Relaxed crystal structures

Na5LiO3 (P-3m1), relaxed in r2SCAN:
{"group": "P-3m1", "cell": {"a": 3.81, "c": 18.592}, "sites": [["Li", "2d", "2/3", "1/3", 0.0307], ["Na", "2c", 0, 0, 0.1092], ["Na", "2d", "1/3", "2/3", 0.1967], ["Na", "2d", "2/3", "1/3", 0.2837], ["Na", "2c", 0, 0, 0.3695], ["Na", "2d", "2/3", "1/3", 0.5429], ["O", "2d", "1/3", "2/3", 0.0686], ["O", "2c", 0, 0, 0.2399], ["O", "2d", "2/3", "1/3", 0.4133]]}

Na8Li2O5 (R-3m), relaxed in r2SCAN:
{"group": "R-3m", "cell": {"a": 3.793, "c": 46.251}, "sites": [["Li", "6c", 0, 0, 0.3457], ["Na", "6c", 0, 0, 0.044], ["Na", "6c", 0, 0, 0.149], ["Na", "6c", 0, 0, 0.2541], ["Na", "6c", 0, 0, 0.4477], ["O", "6c", 0, 0, 0.3057], ["O", "6c", 0, 0, 0.0967], ["O", "3b", 0, 0, 0.5]]}
